Relaxed structures from a DFT study of these cases:
- solid Y(iPr-guan)3; molecular crystal, 2 formula units per primitive cell
- gaseous Y(iPr-guan)3; 2 formula units per primitive cell

They can include metastable forms, forms that only their symmetry keeps from distorting, and reference structures, such as a clean host or a free molecule. Many lattices were held, and may come from another functional.

The crystal (YC27H60N9), relaxed in rev-vdW-DF2 with the lattice free:
{"group": "P-1", "cell": {"a": 10.499, "b": 11.206, "c": 15.96, "alpha": 91.0, "beta": 95.66, "gamma": 115.22}, "sites": [["C", "2i", 0.0023, 0.6278, 0.198], ["C", "2i", 0.0405, 0.3372, 0.657], ["C", "2i", 0.0503, 0.0739, 0.7028], ["C", "2i", 0.056, 0.9658, 0.6459], ["C", "2i", 0.0974, 0.3776, 0.072], ["C", "2i", 0.1174, 0.0751, 0.7929], ["C", "2i", 0.1296, 0.8507, 0.2704], ["C", "2i", 0.1352, 0.9549, 0.0355], ["C", "2i", 0.141, 0.4001, 0.3088], ["C", "2i", 0.1899, 0.7184, 0.5834], ["C", "2i", 0.2408, 0.2645, 0.1344], ["C", "2i", 0.2418, 0.0994, 0.0317], ["C", "2i", 0.2551, 0.415, 0.2518], ["C", "2i", 0.2821, 0.8136, 0.8112], ["C", "2i", 0.2924, 0.5887, 0.5155], ["C", "2i", 0.3042, 0.3915, 0.0065], ["C", "2i", 0.3208, 0.7136, 0.7664], ["C", "2i", 0.3285, 0.8054, 0.2375], ["C", "2i", 0.3309, 0.2513, 0.5144], ["C", "2i", 0.3331, 0.031, 0.4844], ["C", "2i", 0.3618, 0.6338, 0.8321], ["C", "2i", 0.3625, 0.787, 0.1483], ["C", "2i", 0.374, 0.1044, 0.9959], ["C", "2i", 0.4031, 0.4872, 0.3015], ["C", "2i", 0.4134, 0.1811, 0.4792], ["C", "2i", 0.4353, 0.7513, 0.6353], ["C", "2i", 0.4661, 0.8661, 0.2982], ["H", "2i", 0.0032, 0.2624, 0.6037], ["H", "2i", 0.0067, 0.132, 0.3312], ["H", "2i", 0.013, 0.9679, 0.5803], ["H", "2i", 0.0208, 0.5393, 0.2103], ["H", "2i", 0.0238, 0.4237, 0.6361], ["H", "2i", 0.0272, 0.3419, 0.0116], ["H", "2i", 0.0338, 0.3444, 0.2752], ["H", "2i", 0.0343, 0.3322, 0.1235], ["H", "2i", 0.0385, 0.9488, 0.06], ["H", "2i", 0.0595, 0.9794, 0.8201], ["H", "2i", 0.0654, 0.6803, 0.1483], ["H", "2i", 0.0914, 0.6325, 0.5949], ["H", "2i", 0.1052, 0.9033, 0.9721], ["H", "2i", 0.1111, 0.406, 0.8255], ["H", "2i", 0.1136, 0.1537, 0.8337], ["H", "2i", 0.1158, 0.1697, 0.6779], ["H", "2i", 0.1347, 0.4863, 0.0795], ["H", "2i", 0.1513, 0.346, 0.3643], ["H", "2i", 0.1516, 0.4976, 0.3318], ["H", "2i", 0.1565, 0.3709, 0.6733], ["H", "2i", 0.1661, 0.979, 0.6458], ["H", "2i", 0.1693, 0.755, 0.5218], ["H", "2i", 0.182, 0.9037, 0.0778], ["H", "2i", 0.1913, 0.1465, 0.9881], ["H", "2i", 0.1957, 0.4963, 0.5198], ["H", "2i", 0.1967, 0.764, 0.8511], ["H", "2i", 0.214, 0.7971, 0.6325], ["H", "2i", 0.2266, 0.6436, 0.7248], ["H", "2i", 0.2275, 0.9934, 0.4474], ["H", "2i", 0.2279, 0.2212, 0.4754], ["H", "2i", 0.2294, 0.0929, 0.7935], ["H", "2i", 0.2473, 0.8702, 0.7663], ["H", "2i", 0.2485, 0.3509, 0.9425], ["H", "2i", 0.2488, 0.4781, 0.2005], ["H", "2i", 0.2614, 0.7071, 0.259], ["H", "2i", 0.2663, 0.7408, 0.1027], ["H", "2i", 0.2816, 0.5949, 0.8765], ["H", "2i", 0.2816, 0.6243, 0.4519], ["H", "2i", 0.3101, 0.2262, 0.5798], ["H", "2i", 0.3197, 0.006, 0.5504], ["H", "2i", 0.3439, 0.5005, 0.0078], ["H", "2i", 0.345, 0.051, 0.9334], ["H", "2i", 0.3721, 0.5498, 0.8016], ["H", "2i", 0.3754, 0.8845, 0.8525], ["H", "2i", 0.384, 0.5651, 0.5212], ["H", "2i", 0.3895, 0.3595, 0.5141], ["H", "2i", 0.3917, 0.98, 0.4589], ["H", "2i", 0.3957, 0.3681, 0.0169], ["H", "2i", 0.4167, 0.5819, 0.3316], ["H", "2i", 0.4187, 0.4255, 0.3509], ["H", "2i", 0.4201, 0.7245, 0.148], ["H", "2i", 0.4263, 0.0573, 0.038], ["H", "2i", 0.4301, 0.8835, 0.1257], ["H", "2i", 0.4423, 0.8701, 0.3636], ["H", "2i", 0.452, 0.2065, 0.9894], ["H", "2i", 0.4645, 0.6975, 0.8684], ["H", "2i", 0.4682, 0.0319, 0.7174], ["H", "2i", 0.4721, 0.1923, 0.7051], ["H", "2i", 0.4842, 0.7869, 0.4808], ["H", "2i", 0.4862, 0.5084, 0.2593], ["N", "2i", 0.0394, 0.7163, 0.2729], ["N", "2i", 0.0975, 0.9474, 0.2984], ["N", "2i", 0.2135, 0.3403, 0.0724], ["N", "2i", 0.2328, 0.2849, 0.2168], ["N", "2i", 0.2549, 0.8906, 0.2396], ["N", "2i", 0.2782, 0.1674, 0.1156], ["N", "2i", 0.3082, 0.6842, 0.5826], ["N", "2i", 0.4368, 0.213, 0.3919], ["N", "2i", 0.4388, 0.7827, 0.7175], ["Y", "2i", 0.3088, 0.1193, 0.2584]]}

A free molecule (27 C, 60 H, 9 N and 1 Y atoms), relaxed in rev-vdW-DF2:
97
pbc="F F F"
H 2.052 2.655 -3.391
H 1.007 3.319 -4.686
H 1.697 4.405 -3.445
H -1.33 4.132 -3.913
H -0.642 5.166 -2.626
H -1.773 3.841 -2.207
H 2.13 1.613 3.953
H 3.867 1.273 4.193
H 2.649 0.412 5.178
H 3.57 -2.007 2.448
H 3.623 -1.792 4.221
H 4.795 -0.927 3.184
H -2.214 -3.565 -2.271
H -3.974 -3.765 -2.045
H -2.843 -4.924 -1.289
H -3.765 -2.537 1.468
H -3.883 -4.254 0.989
H -4.966 -3.045 0.239
H 1.879 3.477 0.553
H 0.965 4.549 1.65
H 0.831 2.768 1.813
H -2.417 3.887 0.14
H -1.523 4.854 1.349
H -1.758 3.105 1.597
H 2.598 0.311 -3.759
H 1.702 -0.697 -4.932
H 1.839 -1.21 -3.23
H -1.727 0.055 -3.597
H -0.77 -1.345 -3.04
H -0.809 -0.917 -4.78
H -0.257 2.078 4.073
H -1.383 1.022 4.975
H -1.674 1.379 3.252
H -0.365 -2.19 3.316
H -1.707 -1.183 2.707
H -1.509 -1.448 4.469
H 3.463 1.975 0.164
H 2.956 1.097 -1.304
H 4.696 1.228 -0.89
H 3.941 -2.333 0.064
H 5.031 -1.275 -0.877
H 3.336 -1.494 -1.385
H 0.186 -3.733 -2.647
H 1.219 -4.833 -1.69
H 1.6 -3.094 -1.774
H 0.115 -3.615 1.686
H 1.53 -2.932 0.839
H 1.244 -4.702 0.831
H -2.84 1.595 -1.015
H -4.587 1.29 -1.28
H -3.366 0.298 -2.123
H -4.05 -0.211 2.128
H -5.046 0.928 1.176
H -3.344 1.314 1.54
H -0.07 4.39 -0.625
H 0.313 1.256 -4.241
H 0.683 -0.24 4.375
H 4.271 -0.102 1.189
H -0.879 -4.324 -0.441
H -4.317 -0.979 -0.257
N 0.137 3.184 -2.744
N 2.794 -0.193 3.138
N -2.931 -2.991 -0.394
N -0.333 2.288 -0.565
N 0.469 0.877 -2.162
N 0.574 0.187 2.302
N 2.203 -0.379 0.817
N -0.661 -2.219 -0.551
N -2.252 -0.754 0.159
C 1.273 3.395 -3.614
C -0.95 4.13 -2.872
C 2.857 0.819 4.169
C 3.746 -1.276 3.248
C -2.987 -3.858 -1.55
C -3.939 -3.211 0.62
C 0.927 3.598 1.093
C -1.565 3.879 0.838
C 1.717 -0.337 -3.891
C -0.794 -0.507 -3.756
C -0.891 1.18 4.002
C -0.97 -1.293 3.519
C 3.681 1.105 -0.474
C 3.999 -1.395 -0.511
C 0.777 -3.825 -1.722
C 0.755 -3.714 0.796
C -3.599 0.811 -1.178
C -4.038 0.497 1.284
C -0.252 3.584 0.109
C 0.423 0.404 -3.546
C -0.074 -0.048 3.593
C 3.573 -0.194 0.337
C -0.081 -3.561 -0.483
C -3.589 -0.185 -0.01
C 0.091 2.124 -1.83
C 1.863 -0.129 2.093
C -1.954 -1.995 -0.263
Y 0 0 0
